Relaxed structures: amorphous Sn5Se95

A learned potential made each cell by melting and quenching, and DFT then relaxed it at 0 K.

A cell of the glass, with its volume free (95 Se and 5 Sn atoms), relaxed in r2SCAN+rVV10:
100
Lattice="14.6944 0 0 0 14.6944 0 0 0 14.6944" pbc="T T T"
Se 9.393 3.234 0.031
Se 6.206 8.81 0.146
Se 3.008 11.348 0.528
Se 10.696 9.006 0.646
Se 11.386 12.922 0.589
Se 5.917 5.363 0.927
Se 7.809 14.452 0.899
Sn 1.078 9.771 1.09
Se 9.097 6.073 1.538
Se 3.878 7.115 1.991
Se 5.687 14.329 1.963
Se 3.748 3.563 2.175
Se 12.711 6.864 2.247
Se 9.203 8.328 2.328
Se 5.495 8.738 2.427
Se 13.942 11.033 2.431
Se 1.606 2.544 2.609
Se 11.189 5.213 2.62
Se 5.672 12.053 2.598
Se 1.667 7.943 2.723
Se 0.055 4.296 2.797
Se 7.228 5.129 2.806
Se 11.829 1.567 3.011
Se 9.551 2.232 3.241
Se 1.614 13.889 3.331
Se 10.144 10.843 3.828
Se 0.925 11.774 3.96
Se 4.673 3.812 4.329
Se 11.792 14.352 4.336
Se 8.891 12.722 4.468
Se 6.572 0.946 4.57
Se 6.657 12.01 4.728
Se 13.745 4.535 4.938
Se 14.071 8.435 4.912
Se 0.658 0.708 4.97
Se 2.949 5.242 5.155
Se 4.338 0.65 5.414
Se 10.42 9.428 5.726
Sn 9.773 2.379 5.791
Se 3.885 7.263 5.798
Se 7.141 8.806 5.841
Se 3.725 13.137 5.82
Se 0.002 6.433 6.029
Se 12.663 9.681 6.319
Se 11.599 0.674 6.465
Se 7.367 2.034 6.602
Se 10.696 4.625 6.599
Se 0.031 13.755 6.573
Se 7.231 6.617 6.863
Se 0.917 3.66 7.56
Se 7.09 10.185 7.7
Se 4.109 6.962 8.134
Se 4.32 12.692 8.091
Se 4.748 10.408 8.17
Se 0.758 10.971 8.188
Se 14.687 0.27 8.579
Se 8.783 6.904 8.562
Se 10.963 3.435 8.713
Se 1.88 7.24 8.876
Se 13.239 11.388 8.865
Sn 13.444 4.136 8.955
Se 13.172 6.727 9.15
Se 6.675 14.602 9.237
Se 2.195 0.632 9.273
Se 2.111 3.048 9.469
Se 6.498 3.55 9.485
Se 1.797 9.471 9.671
Se 7.828 1.739 10.239
Se 7.424 7.83 10.285
Se 13.186 12.836 10.715
Se 6.363 12.986 10.909
Se 14.048 2.753 11.038
Se 5.485 4.767 11.216
Se 11.741 2.16 11.324
Se 2.55 12.637 11.305
Se 12.836 6.96 11.463
Se 4.172 8.719 11.785
Se 7.256 6.166 11.932
Se 10.589 6.354 11.851
Se 11.853 11.342 12.033
Se 1.868 5.561 12.064
Se 4.492 13.656 12.202
Sn 2.579 10.53 12.823
Sn 11.075 4.077 12.946
Se 3.471 2.316 13.028
Se 3.578 6.954 13.147
Se 0.42 9.236 13.333
Se 0.595 14.48 13.265
Se 7.416 0.513 13.409
Se 9.464 9.587 13.436
Se 2.047 4.105 13.83
Se 11.726 0.095 13.922
Se 7.264 2.848 13.883
Se 6.214 10.955 13.972
Se 12.872 11.427 14.12
Se 8.505 11.612 14.194
Se 2.534 0.545 14.27
Se 13.245 4.216 14.356
Se 13.48 6.499 14.639
Se 13.72 1.01 14.687

A cell of the glass, with its volume free (95 Se and 5 Sn atoms), relaxed in r2SCAN+rVV10:
100
Lattice="14.6796 0 0 0 14.6796 0 0 0 14.6796" pbc="T T T"
Se 1.782 4.917 0.229
Se 4.968 5.143 0.175
Se 6.543 0.754 0.386
Se 8.945 5.106 0.427
Se 10.171 0.145 0.485
Se 14.237 4.203 0.494
Se 3.181 0.039 0.689
Se 4.024 12.505 0.696
Se 0.716 9.836 0.778
Se 14.538 13.685 0.926
Se 8.781 11.007 1.205
Se 4.694 7.049 1.523
Se 14.384 7.924 1.503
Se 11.836 1.235 1.69
Se 5.166 3.431 1.976
Se 8.281 14.655 2.03
Se 10.576 8.066 2.35
Se 2.807 10.174 2.262
Se 9.974 4.436 2.426
Se 6.725 7.243 2.574
Se 12.936 14.038 2.593
Se 1.854 14.54 2.625
Se 14.207 3.27 2.658
Se 12.655 8.911 2.935
Se 5.868 11.066 3.292
Se 5.305 0.421 3.417
Sn 3.923 12.819 3.418
Se 13.144 5.078 3.717
Se 4.441 4.641 3.803
Se 9.865 6.377 3.829
Se 9.034 1.372 3.912
Se 2.677 8.599 4.006
Se 14.511 11.595 4.036
Se 6.339 5.792 4.533
Se 0.179 6.404 4.619
Se 7.938 9.065 5.29
Se 11.167 10.813 5.267
Se 9.407 14.276 5.265
Se 5.907 10.268 5.516
Sn 1.639 10.431 5.479
Se 5.94 0.992 5.608
Se 13.004 12.17 5.747
Se 13.038 1.679 5.904
Se 11.433 3.382 5.934
Se 3.253 12.359 5.926
Se 7.218 13.95 6.412
Se 11.425 8.927 6.712
Se 3.731 5.987 6.791
Se 0.004 6.088 6.922
Se 9.756 2.519 7.417
Se 1.855 4.723 7.448
Se 0.491 9.375 7.514
Sn 9.08 9.496 7.547
Se 8.243 6.086 7.578
Se 14.385 1.99 7.796
Se 5.841 3.648 8.313
Se 4.439 9.39 8.307
Se 8.676 11.852 8.507
Se 10.852 12.737 8.535
Se 4.727 7.085 8.624
Se 3.887 2.46 8.863
Sn 9.843 4.599 8.929
Se 0.761 11.162 9.043
Se 11.78 6.268 9.111
Se 8.223 7.776 9.246
Se 3.694 12.958 9.279
Se 13.384 0.566 9.407
Se 5.807 13.865 9.53
Se 7.313 2.453 9.776
Se 13.618 5.021 9.825
Se 1.992 14.469 9.971
Sn 2.658 9.771 10.123
Se 11.713 1.748 10.502
Se 2.894 3.782 10.49
Se 2 7.334 10.607
Se 12.669 10.212 10.694
Se 11.655 12.354 10.704
Se 8.443 4.089 11.03
Se 6.486 13.054 11.73
Se 0.043 7.865 11.879
Se 11.105 8.913 11.875
Se 8.363 14.33 12.018
Se 13.968 5.648 12.055
Se 3.717 10.856 12.197
Se 5.017 7.403 12.326
Se 1.972 14.274 12.313
Se 12.899 2.439 12.514
Se 3.925 2.821 12.462
Se 7.795 9.766 12.573
Se 0.631 12.368 12.778
Se 7.217 7.603 13.209
Se 7.622 1.601 13.271
Se 13.243 13.169 13.472
Se 3.763 8.936 13.571
Se 11.069 3.142 13.686
Se 10.73 5.561 13.651
Se 2.102 2.759 13.855
Se 11.69 9.391 14.084
Se 7.007 11.136 14.307
Se 10.732 11.474 14.664

A cell of the glass, with its volume free (95 Se and 5 Sn atoms), relaxed in r2SCAN+rVV10:
100
Lattice="14.4944 0 0 0 14.4944 0 0 0 14.4944" pbc="T T T"
Se 0.1 3.928 0.212
Se 3.724 9.782 0.216
Se 2.079 13.043 0.328
Se 0.377 1.638 0.612
Sn 3.631 4.5 0.568
Se 2.73 7.747 0.599
Se 9.014 7.66 0.705
Sn 8.206 12.206 0.67
Se 8.888 0.183 0.996
Se 12.616 13.435 1.211
Se 8.754 4.107 1.309
Se 5.914 9.604 1.323
Se 12.634 6.922 1.379
Se 12.717 1.207 1.627
Se 10.291 11.059 1.597
Se 13.947 8.844 1.752
Se 1.404 4.958 1.873
Se 6.034 11.834 2.051
Se 7.046 0.748 2.387
Se 8.958 9.296 2.402
Se 10.368 3.483 2.862
Se 5.492 6.86 2.88
Se 5.187 4.476 2.957
Se 2.861 1.094 3.116
Se 2.176 10.685 3.326
Se 12.764 9.973 3.394
Se 12.921 6.029 3.572
Se 1.854 8.423 4.024
Se 10.708 5.47 4.135
Se 14.402 3.112 4.24
Se 7.462 7.088 4.179
Se 0.885 0.893 4.285
Se 7.397 14.009 4.361
Se 4.454 1.735 4.777
Se 0.801 11.938 4.768
Se 11.106 13.47 4.91
Se 12.415 2.086 5.003
Se 3.96 4.015 4.967
Se 10.389 11.311 5.164
Se 3.564 7.955 5.591
Sn 12.987 8.653 5.706
Se 8.611 0.776 5.93
Se 10.443 8.22 5.879
Se 6.833 10.421 6.013
Se 2.126 13.236 6.203
Se 6.899 8.061 6.255
Se 7.044 4.207 6.365
Se 12.79 13.62 6.755
Se 13.744 6.451 6.985
Se 8.766 11.271 7.033
Se 6.956 1.973 7.126
Se 11.735 2.968 7.053
Se 5.188 13.23 7.255
Se 8.969 5.114 7.354
Se 13.95 10.149 7.651
Se 3.325 11.734 7.681
Se 2.719 8.287 7.755
Se 1.887 2.292 8.111
Se 12.352 11.81 8.107
Se 4.016 3.283 8.185
Se 10.701 8.31 8.218
Se 1.938 6.199 8.513
Se 11.876 6.303 8.487
Se 13.057 1.927 8.732
Se 5.375 10.165 9.207
Se 6.185 13.694 9.245
Se 10.059 0.467 9.38
Se 2.031 0.41 9.555
Se 3.775 5.15 9.605
Se 8.524 5.489 9.601
Se 7.36 7.673 9.58
Se 7.429 11.682 9.707
Se 8.83 2.405 9.93
Se 13.919 3.701 9.952
Se 0.143 7.857 10.763
Se 9.364 13.243 10.755
Se 4.235 10.069 11.245
Se 3.371 12.328 11.348
Se 10.131 8.036 11.521
Se 6.338 7.417 11.646
Se 1.444 1.111 11.69
Se 12.34 4.078 11.713
Se 13.425 9.595 11.875
Se 3.437 2.407 12.032
Se 13.855 13.071 12.241
Se 0.584 6.183 12.321
Sn 9.486 2.651 12.434
Se 6.24 3.79 12.397
Se 11.983 1.89 12.612
Se 7.72 11.322 12.816
Se 2.87 6.35 12.998
Sn 8.132 8.777 13.017
Se 11.772 8.604 13.154
Se 4.102 13.168 13.33
Se 7.171 1.875 13.429
Se 11.825 13.134 13.502
Se 0.691 11.672 13.615
Se 9.731 4.902 13.794
Se 6.015 5.289 14.213
Se 3.599 2.019 14.342

A cell of the glass, with its volume free (95 Se and 5 Sn atoms), relaxed in r2SCAN+rVV10:
100
Lattice="14.5762 0 0 0 14.5762 0 0 0 14.5762" pbc="T T T"
Sn 6.575 2.62 0.355
Se 0.809 2.954 0.597
Se 13.379 1.679 0.655
Se 10.668 9.131 0.705
Se 7.048 7.019 0.914
Se 3.729 5.385 1.031
Se 11.834 3.405 1.097
Se 2.557 9.421 1.131
Se 7.738 14.026 1.2
Se 8.344 5.038 1.314
Se 10.27 11.092 1.917
Se 13.482 11.985 2.068
Se 7.933 10.986 2.243
Se 5.258 6.859 2.313
Se 13.548 7.693 2.324
Se 3.947 10.902 2.386
Se 4.655 0.175 2.593
Se 5.512 2.377 2.778
Se 14.561 5.721 2.916
Se 0.967 0.55 3.096
Se 9.742 5.692 3.075
Se 12.407 13.553 3.417
Se 8.388 14.412 3.516
Se 8.81 2.118 3.603
Se 7.628 9.101 3.605
Se 0.518 11.171 3.654
Se 11.188 2.108 3.815
Se 0.035 2.425 4.048
Se 2.019 6.43 4.043
Se 12.002 8.254 4.046
Se 3.005 0.041 4.219
Se 2.976 4.315 4.367
Se 4.248 9.681 4.367
Se 8.403 5.88 5.012
Sn 13.181 10.29 5.12
Se 11.48 12.252 5.207
Se 7.529 9.872 5.818
Se 2.47 10.087 5.866
Se 11.66 1.403 6.028
Se 0.316 14.18 6.433
Se 6.419 14.325 6.352
Se 2.682 3.773 6.612
Se 9.417 4.446 6.624
Se 9.437 8.808 6.675
Sn 0.562 2.186 6.754
Se 8.468 0.652 7.013
Se 12.735 3.206 7.052
Se 4.741 7.809 7.089
Se 3.732 11.687 7.192
Se 13.936 7.299 7.413
Se 13.904 9.643 7.538
Se 6.576 6.468 7.643
Se 8.021 2.896 7.655
Se 11.696 6.629 7.729
Se 10.486 10.607 7.918
Sn 2.058 13.43 8.113
Se 2.983 6.857 8.339
Se 8.762 12.035 8.514
Se 5.559 13.785 8.485
Se 3.696 0.671 8.849
Se 12.293 14.478 8.934
Se 7.722 7.798 9.226
Se 13.225 12.342 9.28
Se 0.865 1.989 9.491
Se 5.143 3.91 9.835
Se 1.447 4.247 9.829
Se 11.642 5.464 9.774
Se 2.036 9.878 10.257
Se 0.727 12.807 10.272
Se 10.61 0.139 10.514
Se 3.19 7.803 10.465
Se 5.924 10.518 10.502
Se 8.119 11.363 10.685
Se 12.7 8.981 10.849
Se 6.732 2.959 11.257
Se 3.26 4.304 11.292
Se 10.594 6.807 11.429
Se 6.965 7.239 11.361
Se 4.675 12.155 11.536
Se 6.274 0.658 11.56
Se 11.432 10.674 11.903
Se 8.605 5.634 11.975
Sn 0.334 9.417 12.131
Se 11.878 0.759 12.448
Se 2.757 0.847 12.491
Se 0.541 3.933 13.058
Se 9.775 9.568 13.162
Se 13.566 5.677 13.429
Se 14.159 11.574 13.35
Se 4.96 0.602 13.501
Se 11.494 4.46 13.606
Se 1.098 7.661 13.739
Se 3.874 8.623 13.849
Se 5.067 4.614 13.914
Se 5.431 12.011 13.851
Se 11.132 13.788 13.996
Se 5.935 9.754 14.092
Se 1.793 12.102 14.067
Se 1.611 14.449 14.257
Se 9.184 0.652 14.471

A cell of the glass, with its volume free (95 Se and 5 Sn atoms), relaxed in r2SCAN+rVV10:
100
Lattice="14.6897 0 0 0 14.6897 0 0 0 14.6897" pbc="T T T"
Se 3.394 10.483 0.109
Se 4.769 13.638 0.245
Se 12.641 6.99 0.302
Se 10.79 12.423 0.258
Se 10.937 0.976 0.409
Se 2.479 8.34 0.513
Se 7.098 7.912 0.728
Se 12.715 9.288 0.912
Se 9.656 4.379 1.489
Se 12.881 0.38 1.638
Se 5.918 6.071 1.564
Se 1.42 4.364 1.824
Se 9.249 7.734 1.808
Se 13.14 5.576 2.087
Se 9.634 9.991 2.175
Se 2.22 14.011 2.328
Se 8.168 14.05 2.325
Se 6.862 2.625 2.483
Se 4.71 1.67 2.659
Se 2.994 7.948 2.759
Se 11.164 5.025 3.239
Se 14.143 11.539 3.227
Se 6.596 12.562 3.275
Se 3.079 4.76 3.433
Se 0.817 8.001 3.694
Se 8.186 1.192 3.786
Sn 4.233 13.413 3.868
Se 0.52 13.504 3.875
Se 14.157 2.361 4.214
Se 3.854 10.868 4.255
Se 6.842 7.675 4.398
Se 3.564 2.683 4.469
Se 8.997 10.44 4.45
Se 12.144 1.314 4.832
Se 0.253 9.958 4.816
Se 10.714 11.991 5.084
Se 8.128 5.936 5.422
Se 6.497 4.278 5.48
Se 11.215 7.527 5.743
Se 4.988 7.664 5.808
Se 14.068 5.538 6.095
Se 0.142 3.348 6.232
Se 4.235 14.595 6.18
Se 13.038 14.32 6.258
Se 3.396 10.658 6.531
Se 11.749 5.507 6.803
Se 6.124 13.372 6.826
Se 9.416 12.638 6.949
Se 9.212 0.336 7.017
Se 2.881 5.884 7.287
Se 11.197 9.143 7.426
Se 8.814 9.424 7.415
Se 5.279 9.515 7.361
Sn 5.297 5.032 7.667
Se 14.611 8.224 7.707
Se 0.991 12.955 7.873
Sn 11.487 0.375 8.165
Se 4.7 2.606 8.336
Se 5.472 12.113 8.777
Se 11.831 2.774 8.993
Se 14.095 10.094 9.036
Se 1.869 4.665 9.065
Se 6.687 6.697 9.077
Se 2.106 14.632 9.05
Se 1.451 11.149 9.374
Sn 0.441 6.698 9.719
Se 8.261 9.875 9.658
Se 7.649 12.134 9.778
Se 11.553 13.202 9.92
Se 13.936 2.418 9.972
Se 4.375 2.263 10.645
Se 5.695 0.336 10.755
Se 12.957 6.084 10.946
Se 3.797 7.809 10.856
Se 0.89 14.596 11.093
Se 6.682 5.768 11.242
Se 4.578 9.956 11.255
Se 7.864 0.867 11.369
Se 8.868 4.919 11.405
Se 1.556 8.008 11.635
Se 11.445 14.632 11.814
Se 10.726 8.255 12.118
Se 13.427 2.712 12.24
Se 13.487 10.902 12.273
Se 2.125 13.151 12.436
Se 14.244 4.901 12.549
Se 9.623 11.79 12.95
Se 9.957 6.235 13.016
Se 8.937 9.593 13.098
Sn 12.747 13.064 13.393
Se 3.65 5.035 13.487
Se 5.288 9.956 13.507
Se 3.289 0.18 13.652
Se 7.793 0.55 13.736
Se 6.782 13.125 13.78
Se 14.469 10.085 14.266
Se 5.786 4.617 14.379
Se 10.938 3.298 14.575
Se 2.374 3.409 14.572
Se 14.485 14.431 14.668

A cell of the glass, with its volume free (95 Se and 5 Sn atoms), relaxed in r2SCAN+rVV10:
100
Lattice="14.7412 0 0 0 14.7412 0 0 0 14.7412" pbc="T T T"
Se 0.482 4.956 0.054
Se 1.524 0.39 0.158
Se 6.878 13.272 0.181
Se 5.898 3.665 0.442
Se 12.338 12.726 0.51
Se 1.221 8.259 0.59
Se 7.756 9.756 0.686
Se 13.705 8.774 0.879
Se 2.599 4.467 1.011
Se 2.307 10.317 1.014
Se 13.772 3.461 1.082
Se 9.785 10.789 1.112
Se 6.113 11.376 1.308
Se 7.788 4.939 1.353
Se 11.095 14.514 1.399
Se 8.145 1.39 1.742
Se 14.29 12.782 1.835
Se 5.808 1.832 1.894
Se 2.118 1.183 2.272
Se 10.617 7.503 2.275
Se 4.614 8.36 2.675
Se 8.697 3.374 2.859
Se 10.794 9.729 3
Se 2.51 5.552 3.113
Se 2.424 13.785 3.339
Se 5.566 6.596 3.876
Se 8.27 12.159 3.905
Se 13.413 12.367 3.959
Se 9.526 6.51 4.145
Se 6.172 13.627 4.073
Se 13.966 4.376 4.169
Se 1.632 10.307 4.249
Se 3.916 9.822 4.422
Se 1.518 4.068 4.628
Se 9.897 13.559 4.648
Se 13.064 14.598 4.635
Se 7.56 7.618 4.681
Se 13.359 8.099 4.682
Se 7.137 0.571 5.279
Se 2.526 14.467 5.548
Se 13.147 5.984 5.67
Se 0.27 9.288 5.883
Se 8.102 10.857 6.197
Se 10.055 9.68 6.417
Sn 0.078 0.032 6.489
Se 4.301 2.369 6.46
Se 10.085 4.443 6.64
Se 5.608 4.267 6.897
Se 11.615 11.297 7.032
Se 14.397 2.513 7.192
Sn 9.544 13.131 7.368
Se 7.206 14.39 7.433
Se 8.987 2.63 7.683
Se 11.423 0.151 7.814
Se 1.503 11.577 7.899
Se 3.644 12.523 7.916
Se 1.417 5.912 8.065
Se 10.467 6.157 8.208
Se 8.383 7.305 8.223
Se 2.974 1.992 8.375
Se 7.079 3.648 8.613
Se 14.703 13.213 8.56
Se 3.435 6.764 8.873
Se 8.448 11.705 9.323
Se 13.467 9.316 9.444
Se 14.429 2.347 9.542
Se 4.332 0.673 9.769
Se 5.44 9.915 9.823
Se 0.022 5.75 9.946
Se 4.524 12.065 10.043
Se 4.357 4.955 10.091
Se 11.168 8.939 10.061
Sn 11.24 0.833 10.247
Se 12.304 3.169 10.217
Se 7.425 6.985 10.335
Se 14.721 7.93 10.845
Se 9.513 4.49 10.973
Se 8.87 0.844 11.198
Se 11.826 12.119 11.187
Se 4.064 8.704 11.297
Se 5.373 2.025 11.383
Sn 8.433 13.083 11.435
Se 8.235 8.873 11.551
Se 12.899 14.165 11.623
Se 4.236 5.418 12.426
Sn 11.671 8.087 12.451
Se 6.168 13.067 12.676
Se 12.392 5.615 12.883
Se 10.179 11.908 12.887
Se 8.807 4.198 13.047
Se 3.755 2.279 13.056
Se 6.327 6.091 13.163
Se 4.817 9.548 13.333
Se 9.286 7.837 13.384
Se 13.088 9.892 13.652
Se 3.056 11.1 13.703
Se 3.501 14.717 13.751
Se 13.326 1.843 14.096
Se 10.753 5.056 14.389
Se 11.087 1.458 14.476
